Relaxed structures from a DFT study of a vacancy of O at the 180° domain wall on (010) in polar orthorhombic (Pca21) HfO2

They can include metastable forms and reference structures, such as a clean host or a free molecule. Learned potentials proposed many of the starting structures, and made any amorphous part.

The defect with the wall at one place (Hf144O287, charge +2), relaxed in r2SCAN+rVV10:
431
Lattice="10.0866 5.2312 0 0 10.4624 0 -0.0006 0.0002 45.3435" pbc="T T T"
O 1.259 1.07 -0.003
O 3.784 4.077 -0.001
O 1.259 6.301 -0.003
O 6.302 6.301 -0.003
O 3.784 9.308 -0.001
O 8.827 9.308 -0.001
O 6.302 11.532 -0.003
O 8.827 14.54 -0.001
Hf 0.073 2.528 1.207
Hf 2.597 5.323 1.208
Hf 7.641 5.323 1.208
Hf 0.073 7.759 1.207
Hf 5.116 7.759 1.207
Hf 2.597 10.554 1.208
Hf 7.641 10.554 1.208
Hf 5.116 12.99 1.207
O 1.798 1.895 2.23
O 4.319 5.962 2.232
O 9.362 5.962 2.231
O 1.798 7.126 2.23
O 6.842 7.126 2.23
O 4.319 11.193 2.232
O 9.362 11.193 2.232
O 6.842 12.357 2.23
O 4.25 3.377 2.826
O 1.728 4.48 2.827
O 6.771 4.479 2.826
O 4.25 8.608 2.826
O 9.293 8.608 2.826
O 1.728 9.711 2.827
O 6.771 9.711 2.826
O 9.293 13.839 2.826
Hf 2.516 2.772 3.872
Hf 5.038 5.084 3.873
Hf 2.516 8.004 3.872
Hf 7.559 8.004 3.871
Hf 5.038 10.315 3.873
Hf 10.082 10.315 3.873
Hf 7.56 13.235 3.871
Hf 10.081 15.547 3.873
O 1.264 1.21 4.867
O 1.264 6.441 4.867
O 6.307 6.441 4.867
O 3.786 6.649 4.867
O 8.829 6.649 4.867
O 6.307 11.672 4.867
O 3.786 11.88 4.867
O 8.829 11.88 4.867
O 1.273 3.831 5.242
O 6.316 3.831 5.241
O 3.794 4.027 5.242
O 1.273 9.063 5.242
O 6.316 9.062 5.241
O 3.794 9.258 5.242
O 8.837 9.258 5.241
O 8.837 14.489 5.241
Hf 0.005 2.46 6.214
Hf 2.527 5.4 6.214
Hf 7.57 5.4 6.213
Hf 0.005 7.691 6.214
Hf 5.048 7.691 6.214
Hf 2.527 10.631 6.214
Hf 7.57 10.631 6.213
Hf 5.048 12.922 6.214
O 1.815 1.921 7.219
O 4.338 5.939 7.218
O 9.381 5.939 7.218
O 1.816 7.153 7.219
O 6.86 7.153 7.217
O 4.337 11.17 7.219
O 9.38 11.17 7.218
O 6.86 12.384 7.218
O 4.348 3.317 7.92
O 1.826 4.544 7.92
O 6.869 4.545 7.919
O 4.347 8.548 7.92
O 9.391 8.549 7.919
O 1.826 9.776 7.921
O 6.868 9.776 7.919
O 9.392 13.78 7.92
Hf 2.532 2.787 8.889
Hf 0.011 5.076 8.889
Hf 5.053 5.076 8.89
Hf 2.531 8.019 8.89
Hf 7.574 8.019 8.889
Hf 0.01 10.307 8.89
Hf 5.053 10.306 8.89
Hf 7.575 13.25 8.889
O 1.262 1.219 9.902
O 1.261 6.45 9.9
O 6.304 6.45 9.897
O 3.783 6.646 9.899
O 8.827 6.646 9.898
O 6.304 11.681 9.898
O 3.783 11.876 9.901
O 8.827 11.877 9.9
O 1.279 3.821 10.271
O 6.321 3.821 10.268
O 3.8 4.043 10.269
O 1.279 9.053 10.271
O 6.321 9.052 10.268
O 3.799 9.275 10.271
O 8.843 9.276 10.267
O 8.843 14.506 10.269
Hf 2.514 5.391 11.233
Hf 7.556 5.393 11.232
Hf 5.035 7.706 11.235
Hf 10.078 7.705 11.234
Hf 2.513 10.622 11.236
Hf 7.557 10.623 11.232
Hf 5.035 12.937 11.233
Hf 10.078 12.938 11.235
O 1.685 1.841 12.339
O 4.217 6.018 12.326
O 9.255 6.023 12.328
O 1.692 7.075 12.329
O 6.737 7.078 12.326
O 4.21 11.255 12.332
O 9.253 11.258 12.334
O 6.734 12.307 12.328
O 4.324 3.358 12.898
O 1.806 4.506 12.898
O 6.847 4.506 12.895
O 4.321 8.588 12.899
O 9.367 8.597 12.891
O 1.803 9.74 12.902
O 6.843 9.739 12.892
O 9.372 13.828 12.898
Hf 2.613 2.717 13.896
Hf 5.132 5.147 13.89
Hf 0.093 5.152 13.891
Hf 2.601 7.952 13.893
Hf 7.656 7.951 13.889
Hf 0.09 10.393 13.895
Hf 5.134 10.381 13.89
Hf 7.658 13.18 13.886
O 1.293 3.689 15.14
O 6.334 3.688 15.134
O 3.813 4.177 15.144
O 1.289 8.931 15.146
O 6.334 8.927 15.134
O 3.811 9.41 15.138
O 8.86 9.411 15.134
O 8.856 14.644 15.136
O 1.214 1.159 15.185
O 1.219 6.396 15.16
O 6.26 6.39 15.156
O 3.735 6.712 15.164
O 8.789 6.719 15.152
O 6.258 11.617 15.162
O 3.735 11.945 15.176
O 8.781 11.95 15.169
Hf 4.977 2.718 16.325
Hf 2.452 5.16 16.322
Hf 7.492 5.153 16.315
Hf 10.019 7.949 16.332
Hf 4.965 7.953 16.307
Hf 2.453 10.384 16.332
Hf 7.5 10.39 16.319
Hf 10.01 13.194 16.325
O 3.256 3.367 17.401
O 0.709 4.54 17.353
O 5.776 4.508 17.382
O 3.253 8.591 17.387
O 8.287 8.59 17.361
O 5.783 9.734 17.388
O 0.719 9.771 17.387
O 8.294 13.826 17.382
O 8.337 5.994 17.946
O 0.75 1.908 18.035
O 3.256 5.991 17.994
O 0.763 7.148 17.991
O 5.775 7.09 17.959
O 3.263 11.226 17.995
O 8.324 11.234 17.975
O 5.799 12.336 17.977
Hf 7.484 7.704 18.934
Hf 2.513 2.49 19.009
Hf 5.005 5.374 18.995
Hf 10.065 5.412 19.007
Hf 2.515 7.724 19.016
Hf 5.018 10.617 18.994
Hf 10.084 10.684 18.963
Hf 7.536 12.952 18.992
O 6.281 3.823 20.029
O 1.224 3.891 19.97
O 3.752 4.041 20.049
O 6.283 9.049 20.024
O 1.241 9.095 20.035
O 3.768 9.266 20.024
O 8.796 9.311 19.985
O 8.799 14.536 20.041
O 8.731 6.684 20.309
O 6.242 6.426 20.366
O 1.211 6.453 20.414
O 3.732 6.649 20.397
O 6.25 11.676 20.381
O 3.734 11.886 20.385
O 8.777 11.923 20.388
O 1.176 1.292 20.529
Hf 9.942 8.115 21.169
Hf 5.022 2.779 21.366
Hf 2.493 5.073 21.368
Hf 7.537 5.103 21.354
Hf 5.02 8.003 21.358
Hf 2.522 10.32 21.379
Hf 7.501 10.336 21.364
Hf 10.062 13.265 21.361
O 8.254 8.582 22.349
O 3.239 3.326 22.392
O 5.788 4.522 22.394
O 3.227 8.566 22.387
O 0.738 9.82 22.414
O 5.72 9.768 22.37
O 8.315 13.852 22.44
O 0.732 4.283 22.454
O 8.478 6.058 22.96
O 0.709 7.087 23.023
O 5.798 7.119 23.031
O 8.277 11.172 23.038
O 3.233 5.924 23.058
O 3.195 11.23 23.064
O 5.732 12.369 23.065
Hf 2.672 2.523 24.145
Hf 9.978 5.197 24.119
Hf 5.048 5.403 24.058
Hf 2.508 7.659 24.053
Hf 7.558 7.684 24.055
Hf 5.014 10.61 24.062
Hf 10.072 10.609 24.051
Hf 7.526 12.883 24.058
O 1.258 3.777 25.021
O 6.28 3.819 25.041
O 6.271 9.05 25.017
O 8.806 9.22 25.004
O 3.73 9.261 25.028
O 1.228 1.214 25.075
O 3.793 4.025 25.055
O 1.206 8.971 25.053
O 8.757 14.416 25.077
O 1.237 6.395 25.408
O 6.301 6.445 25.406
O 3.768 6.631 25.417
O 8.811 6.575 25.418
O 6.284 11.659 25.42
O 8.805 11.823 25.408
O 3.777 11.863 25.468
Hf 5.062 2.776 26.449
Hf 2.502 5.062 26.435
Hf 7.523 5.055 26.449
Hf 5.017 8.015 26.411
Hf 10.054 8.001 26.388
Hf 2.466 10.281 26.404
Hf 7.546 10.277 26.41
Hf 10.047 13.178 26.443
O 0.636 9.78 27.323
O 3.215 3.3 27.375
O 0.671 4.521 27.366
O 5.718 4.541 27.393
O 8.257 8.514 27.362
O 3.179 8.55 27.366
O 5.735 9.759 27.381
O 8.227 13.746 27.396
O 0.753 1.859 27.99
O 3.217 5.928 28.092
O 8.254 5.921 28.102
O 0.708 7.132 28.098
O 5.731 7.143 28.083
O 3.219 11.134 28.073
O 8.271 11.146 28.08
O 5.745 12.365 28.109
Hf 2.528 2.428 29.085
Hf 5.039 5.394 29.119
Hf 10.078 5.383 29.09
Hf 2.527 7.672 29.106
Hf 7.553 7.675 29.099
Hf 5.038 10.611 29.101
Hf 10.085 10.608 29.103
Hf 7.564 12.889 29.12
O 1.242 3.814 30.021
O 6.291 3.827 30.043
O 3.767 3.998 30.037
O 1.242 9.062 30.019
O 6.285 9.058 30.043
O 3.765 9.228 30.04
O 8.807 9.226 30.033
O 8.815 14.458 30.039
O 1.257 1.216 30.413
O 1.268 6.446 30.441
O 6.31 6.452 30.445
O 3.788 6.61 30.448
O 8.832 6.612 30.431
O 3.782 11.84 30.435
O 8.834 11.831 30.447
O 6.305 11.672 30.453
Hf 5.035 2.775 31.434
Hf 2.514 5.046 31.433
Hf 7.561 5.048 31.433
Hf 5.036 8.01 31.44
Hf 10.08 8.004 31.428
Hf 2.51 10.286 31.429
Hf 7.559 10.277 31.437
Hf 10.084 13.238 31.43
O 3.201 3.287 32.385
O 0.677 4.537 32.378
O 5.725 4.538 32.386
O 3.195 8.523 32.383
O 8.247 8.515 32.385
O 0.679 9.771 32.377
O 5.725 9.766 32.393
O 8.247 13.748 32.384
O 0.7 1.908 33.101
O 3.213 5.912 33.109
O 8.26 5.913 33.109
O 0.692 7.145 33.11
O 5.735 7.145 33.115
O 3.217 11.144 33.106
O 8.255 11.142 33.114
O 5.734 12.378 33.114
Hf 0.001 0.158 34.111
Hf 2.524 2.435 34.113
Hf 0.001 5.39 34.111
Hf 5.045 5.389 34.114
Hf 2.522 7.667 34.113
Hf 7.566 7.668 34.115
Hf 5.045 10.623 34.116
Hf 7.566 12.899 34.114
O 1.253 3.83 35.051
O 6.297 3.831 35.056
O 3.775 3.996 35.054
O 1.253 9.062 35.052
O 6.297 9.062 35.057
O 3.774 9.228 35.054
O 8.818 9.227 35.054
O 8.819 14.459 35.053
O 1.266 1.217 35.458
O 1.266 6.449 35.46
O 6.31 6.448 35.462
O 3.788 6.61 35.46
O 8.832 6.61 35.459
O 6.31 11.681 35.463
O 3.787 11.841 35.461
O 8.832 11.841 35.461
Hf 0 2.777 36.441
Hf 5.043 2.777 36.443
Hf 2.521 5.052 36.442
Hf 7.565 5.052 36.442
Hf -0.001 8.007 36.441
Hf 5.042 8.008 36.442
Hf 2.521 10.283 36.442
Hf 7.565 10.283 36.442
O 3.214 3.296 37.409
O 0.692 4.534 37.408
O 5.736 4.534 37.41
O 3.213 8.527 37.409
O 8.258 8.527 37.409
O 0.692 9.765 37.408
O 5.735 9.765 37.41
O 8.258 13.758 37.409
O 0.694 1.914 38.125
O 3.215 5.916 38.126
O 8.258 5.916 38.126
O 0.693 7.145 38.125
O 5.736 7.146 38.126
O 3.215 11.147 38.126
O 8.258 11.147 38.127
O 5.736 12.377 38.127
Hf 2.515 2.444 39.12
Hf 5.037 5.388 39.12
Hf 10.08 5.388 39.12
Hf 2.515 7.675 39.12
Hf 7.558 7.675 39.121
Hf 5.037 10.619 39.12
Hf 10.08 10.619 39.12
Hf 7.558 12.906 39.121
O 1.25 3.821 40.091
O 6.293 3.821 40.092
O 3.771 4.012 40.092
O 1.25 9.053 40.091
O 6.293 9.053 40.092
O 3.771 9.243 40.092
O 8.815 9.243 40.092
O 8.815 14.474 40.092
O 1.256 1.199 40.47
O 1.256 6.43 40.469
O 6.3 6.43 40.47
O 3.778 6.635 40.47
O 8.822 6.635 40.47
O 6.3 11.661 40.47
O 3.778 11.866 40.47
O 8.822 11.866 40.47
Hf 0.005 2.762 41.46
Hf 5.048 2.762 41.46
Hf 2.527 5.072 41.462
Hf 7.57 5.072 41.462
Hf 0.005 7.994 41.46
Hf 5.048 7.994 41.46
Hf 2.527 10.304 41.462
Hf 7.57 10.304 41.462
O 3.315 3.366 42.508
O 0.792 4.469 42.508
O 5.836 4.469 42.508
O 3.315 8.597 42.508
O 8.358 8.597 42.508
O 0.792 9.7 42.508
O 5.836 9.7 42.508
O 8.358 13.828 42.508
O 0.721 1.885 43.104
O 3.242 5.95 43.105
O 8.285 5.95 43.105
O 0.721 7.116 43.104
O 5.764 7.116 43.104
O 3.242 11.181 43.106
O 8.285 11.181 43.106
O 5.764 12.347 43.104
Hf 2.444 2.522 44.125
Hf 4.968 5.318 44.126
Hf 10.012 5.318 44.126
Hf 2.444 7.754 44.125
Hf 7.487 7.754 44.125
Hf 4.968 10.549 44.126
Hf 10.012 10.549 44.126
Hf 7.487 12.985 44.125
O 1.26 3.769 45.336
O 6.304 3.769 45.336
O 3.781 6.776 45.338
O 8.825 6.776 45.338
O 1.26 9 45.336
O 6.304 9 45.336
O 3.781 12.007 45.338
O 8.825 12.007 45.338

The defect with the wall at one place (Hf144O287, charge +2), relaxed in r2SCAN+rVV10:
431
Lattice="10.0866 5.2312 0 0 10.4624 0 -0.0006 0.0002 45.3435" pbc="T T T"
O 1.252 1.078 0.004
O 3.776 4.087 0.012
O 1.252 6.309 0.004
O 6.295 6.309 0.004
O 3.776 9.318 0.012
O 8.82 9.318 0.012
O 6.295 11.54 0.004
O 8.82 14.549 0.012
Hf 0.062 2.546 1.208
Hf 2.598 5.343 1.214
Hf 7.641 5.343 1.214
Hf 0.062 7.778 1.208
Hf 5.106 7.778 1.208
Hf 2.598 10.574 1.214
Hf 7.641 10.574 1.214
Hf 5.106 13.009 1.208
O 1.796 1.925 2.228
O 4.312 5.991 2.236
O 9.356 5.99 2.236
O 1.796 7.156 2.228
O 6.839 7.156 2.228
O 4.312 11.222 2.236
O 9.356 11.222 2.236
O 6.839 12.387 2.228
O 4.245 3.406 2.827
O 1.72 4.508 2.829
O 6.763 4.508 2.828
O 4.245 8.637 2.827
O 9.289 8.637 2.827
O 1.72 9.739 2.828
O 6.763 9.739 2.828
O 9.289 13.869 2.828
Hf 2.511 2.802 3.872
Hf 5.033 5.113 3.878
Hf 2.511 8.033 3.872
Hf 7.554 8.033 3.872
Hf 5.033 10.344 3.878
Hf 10.077 10.344 3.878
Hf 7.554 13.264 3.872
Hf 10.077 15.575 3.878
O 1.26 1.243 4.867
O 1.26 6.474 4.867
O 6.303 6.474 4.866
O 3.783 6.68 4.867
O 8.826 6.68 4.867
O 6.303 11.705 4.867
O 3.783 11.911 4.867
O 8.826 11.911 4.867
O 1.269 3.866 5.244
O 6.312 3.866 5.243
O 3.789 4.057 5.245
O 1.269 9.097 5.244
O 6.312 9.097 5.243
O 3.789 9.288 5.245
O 8.832 9.288 5.245
O 8.832 14.519 5.245
Hf 0.002 2.493 6.218
Hf 2.525 5.437 6.216
Hf 7.568 5.437 6.215
Hf 0.002 7.724 6.218
Hf 5.046 7.724 6.217
Hf 2.525 10.668 6.215
Hf 7.568 10.668 6.215
Hf 5.046 12.956 6.218
O 1.825 1.966 7.212
O 4.346 5.968 7.211
O 9.389 5.968 7.212
O 1.825 7.197 7.212
O 6.87 7.198 7.21
O 4.345 11.2 7.212
O 9.388 11.2 7.212
O 6.869 12.428 7.211
O 4.349 3.351 7.928
O 1.827 4.588 7.928
O 6.869 4.588 7.926
O 4.349 8.583 7.927
O 9.394 8.583 7.928
O 1.826 9.819 7.928
O 6.869 9.819 7.926
O 9.393 13.814 7.928
Hf 2.521 2.834 8.894
Hf 0.001 5.111 8.896
Hf 5.044 5.111 8.896
Hf 2.521 8.065 8.894
Hf 7.564 8.065 8.893
Hf 0.001 10.342 8.896
Hf 5.043 10.341 8.896
Hf 7.565 13.296 8.893
O 1.255 1.277 9.881
O 1.254 6.509 9.881
O 6.298 6.51 9.875
O 3.776 6.673 9.878
O 8.822 6.672 9.877
O 6.297 11.74 9.878
O 3.776 11.904 9.879
O 8.821 11.904 9.878
O 1.27 3.891 10.285
O 6.312 3.891 10.28
O 3.79 4.06 10.282
O 1.269 9.122 10.284
O 6.311 9.122 10.28
O 3.788 9.293 10.282
O 8.833 9.292 10.281
O 8.833 14.522 10.283
Hf 2.522 5.454 11.226
Hf 7.564 5.456 11.221
Hf 5.041 7.735 11.226
Hf 10.084 7.733 11.226
Hf 2.519 10.686 11.225
Hf 7.563 10.685 11.222
Hf 5.042 12.966 11.224
Hf 10.085 12.965 11.226
O 1.816 1.974 12.243
O 4.347 5.982 12.227
O 9.384 5.986 12.238
O 1.82 7.207 12.236
O 6.866 7.209 12.228
O 4.336 11.22 12.235
O 9.382 11.22 12.238
O 6.865 12.438 12.232
O 6.885 4.601 12.942
O 4.358 8.594 12.947
O 9.409 8.597 12.944
O 6.878 9.835 12.942
O 4.365 3.359 12.951
O 1.846 4.605 12.955
O 1.834 9.838 12.954
O 9.414 13.828 12.953
Hf 2.541 2.841 13.908
Hf 0.02 5.127 13.904
Hf 5.064 5.126 13.898
Hf 2.525 8.085 13.903
Hf 7.581 8.077 13.898
Hf 0.017 10.363 13.912
Hf 5.056 10.361 13.902
Hf 7.587 13.308 13.897
O 1.273 1.275 14.943
O 1.257 6.518 14.923
O 6.309 6.507 14.904
O 3.776 6.694 14.898
O 8.831 6.698 14.91
O 6.306 11.745 14.915
O 3.787 11.931 14.929
O 8.832 11.934 14.922
O 1.293 3.877 15.304
O 6.339 3.885 15.288
O 3.814 4.098 15.297
O 1.289 9.117 15.321
O 6.33 9.116 15.285
O 3.799 9.338 15.281
O 8.851 9.332 15.28
O 8.853 14.555 15.295
Hf 2.523 5.458 16.238
Hf 10.084 7.745 16.245
Hf 5.033 7.757 16.207
Hf 7.575 10.693 16.237
Hf 5.057 12.999 16.236
Hf 7.573 5.443 16.257
Hf 2.52 10.678 16.28
Hf 10.078 12.997 16.262
O 4.233 6.09 17.328
O 9.306 6.055 17.322
O 1.699 7.142 17.347
O 6.738 7.146 17.307
O 6.772 12.401 17.327
O 1.678 1.907 17.404
O 9.276 11.326 17.36
O 4.219 11.358 17.36
O 4.375 3.459 17.925
O 1.84 4.581 17.929
O 6.875 4.599 17.945
O 4.328 8.69 17.854
O 9.359 8.691 17.876
O 6.844 9.837 17.906
O 1.839 9.847 17.994
O 9.392 13.911 17.951
Hf 7.641 8.049 18.816
Hf 2.686 2.819 18.87
Hf 0.109 5.175 18.908
Hf 5.109 5.226 18.94
Hf 2.668 7.993 18.879
Hf 5.109 10.422 18.905
Hf 7.671 13.26 18.903
Hf 0.072 10.425 18.97
O 8.803 6.763 19.931
O 3.852 6.768 20.032
O 1.254 3.608 20.149
O 6.344 8.936 20.133
O 3.699 11.96 20.139
O 6.35 3.732 20.184
O 3.803 4.227 20.222
O 1.251 6.286 20.239
O 6.321 6.377 20.207
O 1.298 8.86 20.166
O 3.858 9.395 20.164
O 8.87 9.438 20.195
O 6.247 11.641 20.168
O 8.798 12.001 20.158
O 8.869 14.672 20.263
O 1.075 1.045 20.579
Hf 5.006 2.68 21.327
Hf 5.046 7.879 21.328
Hf 9.849 7.887 21.271
Hf 7.489 5.198 21.41
Hf 2.514 10.296 21.386
Hf 7.451 10.409 21.377
Hf 10.066 13.108 21.366
Hf 2.36 5.024 21.475
O 3.407 8.525 22.44
O 8.271 8.669 22.424
O 5.799 9.659 22.417
O 3.376 3.32 22.464
O 5.967 4.352 22.507
O 0.858 4.01 22.62
O 0.983 9.528 22.555
O 8.569 13.979 22.648
O 8.911 6.257 22.668
O 0.966 6.77 22.828
O 6.105 6.879 22.837
O 3.473 5.966 22.889
O 8.494 11.296 22.887
O 5.932 12.198 22.887
O 3.295 11.264 22.968
Hf 5.063 5.312 24.037
Hf 2.512 7.641 23.992
Hf 7.574 7.69 24.043
Hf 4.997 10.545 24.02
Hf 10.069 10.511 24.039
Hf 7.534 12.884 24.035
Hf 9.958 15.517 24.014
Hf 2.609 2.505 24.117
O 1.221 1.065 24.979
O 6.243 8.958 25.006
O 8.776 9.224 25.034
O 3.7 9.263 25.031
O 1.226 3.667 25.127
O 6.247 3.724 25.067
O 3.741 4.022 25.052
O 1.175 8.837 25.081
O 8.728 14.417 25.145
O 8.779 6.539 25.322
O 1.204 6.295 25.353
O 6.265 6.382 25.365
O 3.737 6.619 25.35
O 6.251 11.588 25.358
O 8.774 11.805 25.361
O 3.739 11.864 25.421
Hf 5.017 2.72 26.449
Hf 2.456 5.017 26.443
Hf 9.989 7.93 26.412
Hf 4.975 7.962 26.406
Hf 2.42 10.25 26.381
Hf 7.505 10.258 26.416
Hf 7.489 5.027 26.457
Hf 10.006 13.124 26.457
O 0.63 9.719 27.34
O 3.213 3.276 27.394
O 0.647 4.46 27.4
O 5.701 4.491 27.398
O 3.172 8.517 27.367
O 8.22 8.483 27.363
O 5.715 9.712 27.37
O 8.214 13.722 27.426
O 0.763 1.797 27.966
O 3.219 11.108 28.041
O 3.22 5.904 28.072
O 8.277 5.913 28.067
O 0.718 7.07 28.082
O 5.733 7.09 28.06
O 8.276 11.123 28.058
O 5.754 12.306 28.081
Hf 2.509 2.391 29.081
Hf 10.063 5.334 29.089
Hf 5.015 5.353 29.112
Hf 2.511 7.638 29.098
Hf 7.529 7.638 29.104
Hf 5.012 10.57 29.087
Hf 10.069 10.567 29.11
Hf 7.541 12.854 29.126
O 1.221 3.768 30.028
O 6.267 3.784 30.044
O 3.743 3.968 30.041
O 1.22 9.017 30.022
O 6.258 9.017 30.038
O 3.74 9.199 30.039
O 8.78 9.192 30.03
O 8.791 14.43 30.044
O 1.236 1.173 30.405
O 1.249 6.409 30.441
O 6.29 6.411 30.435
O 3.768 6.579 30.441
O 8.811 6.577 30.424
O 6.278 11.63 30.444
O 3.761 11.808 30.422
O 8.811 11.798 30.445
Hf 5.011 2.739 31.434
Hf 2.493 5.013 31.436
Hf 7.539 5.015 31.437
Hf 5.011 7.976 31.439
Hf 10.057 7.967 31.429
Hf 7.534 10.245 31.439
Hf 2.489 10.252 31.431
Hf 10.063 13.202 31.432
O 3.184 3.256 32.387
O 0.656 4.503 32.379
O 5.705 4.504 32.386
O 3.178 8.492 32.384
O 8.227 8.484 32.383
O 0.661 9.737 32.379
O 5.705 9.732 32.392
O 8.229 13.717 32.386
O 0.687 1.875 33.098
O 3.198 5.884 33.107
O 8.245 5.885 33.106
O 0.676 7.113 33.11
O 5.721 7.112 33.109
O 3.203 11.117 33.102
O 8.238 11.112 33.112
O 5.721 12.345 33.11
Hf 2.507 2.408 34.115
Hf 5.028 5.36 34.114
Hf 10.072 5.361 34.112
Hf 2.505 7.639 34.115
Hf 7.548 7.64 34.116
Hf 5.028 10.594 34.115
Hf 10.071 10.592 34.111
Hf 7.549 12.871 34.115
O 1.236 3.803 35.051
O 6.28 3.804 35.055
O 3.757 3.971 35.054
O 1.236 9.036 35.052
O 6.28 9.035 35.056
O 3.757 9.203 35.053
O 8.801 9.201 35.053
O 8.801 14.434 35.053
O 1.249 1.191 35.456
O 1.25 6.422 35.459
O 6.294 6.423 35.46
O 3.773 6.585 35.459
O 8.817 6.585 35.457
O 6.293 11.655 35.462
O 3.772 11.816 35.459
O 8.816 11.815 35.459
Hf 5.027 2.753 36.443
Hf 2.506 5.029 36.444
Hf 7.549 5.029 36.444
Hf 5.026 7.984 36.442
Hf 10.07 7.984 36.441
Hf 2.505 10.26 36.445
Hf 7.549 10.26 36.444
Hf 10.07 13.215 36.441
O 3.199 3.275 37.409
O 0.676 4.512 37.407
O 5.72 4.512 37.409
O 3.199 8.506 37.408
O 8.244 8.506 37.409
O 0.676 9.743 37.407
O 5.72 9.743 37.409
O 8.243 13.737 37.409
O 0.682 1.894 38.124
O 3.201 5.897 38.125
O 8.245 5.897 38.125
O 0.681 7.126 38.124
O 5.725 7.126 38.125
O 3.201 11.128 38.125
O 8.244 11.128 38.126
O 5.724 12.357 38.126
Hf 2.502 2.426 39.123
Hf 5.025 5.37 39.121
Hf 10.068 5.37 39.12
Hf 2.502 7.658 39.123
Hf 7.545 7.658 39.123
Hf 5.025 10.601 39.121
Hf 10.068 10.601 39.12
Hf 7.545 12.889 39.123
O 1.238 3.806 40.091
O 6.281 3.806 40.092
O 3.758 3.997 40.092
O 1.238 9.037 40.091
O 6.281 9.037 40.092
O 3.758 9.228 40.092
O 8.801 9.228 40.092
O 8.801 14.459 40.092
O 1.245 1.184 40.469
O 1.245 6.415 40.469
O 6.288 6.415 40.469
O 3.768 6.62 40.469
O 8.811 6.62 40.469
O 6.288 11.646 40.47
O 3.768 11.851 40.47
O 8.811 11.851 40.469
Hf 5.037 2.751 41.46
Hf 2.516 5.061 41.466
Hf 7.56 5.061 41.466
Hf 5.037 7.982 41.459
Hf 10.08 7.982 41.459
Hf 2.516 10.293 41.466
Hf 7.56 10.293 41.466
Hf 10.08 13.213 41.459
O 3.306 3.354 42.507
O 0.78 4.458 42.508
O 5.824 4.458 42.508
O 3.305 8.586 42.507
O 8.349 8.585 42.507
O 0.78 9.689 42.508
O 5.824 9.689 42.508
O 8.349 13.817 42.507
O 0.716 1.873 43.101
O 3.232 5.938 43.108
O 8.276 5.938 43.108
O 0.716 7.104 43.101
O 5.759 7.104 43.101
O 3.232 11.169 43.108
O 8.276 11.169 43.108
O 5.759 12.335 43.101
Hf 2.431 2.521 44.124
Hf 4.966 5.317 44.13
Hf 10.01 5.317 44.13
Hf 2.431 7.752 44.124
Hf 7.474 7.752 44.124
Hf 4.966 10.548 44.13
Hf 10.01 10.548 44.13
Hf 7.474 12.983 44.124
O 1.249 3.776 45.323
O 6.293 3.776 45.323
O 3.778 6.785 45.333
O 8.822 6.785 45.332
O 1.249 9.007 45.323
O 6.293 9.007 45.322
O 3.778 12.017 45.333
O 8.822 12.017 45.333
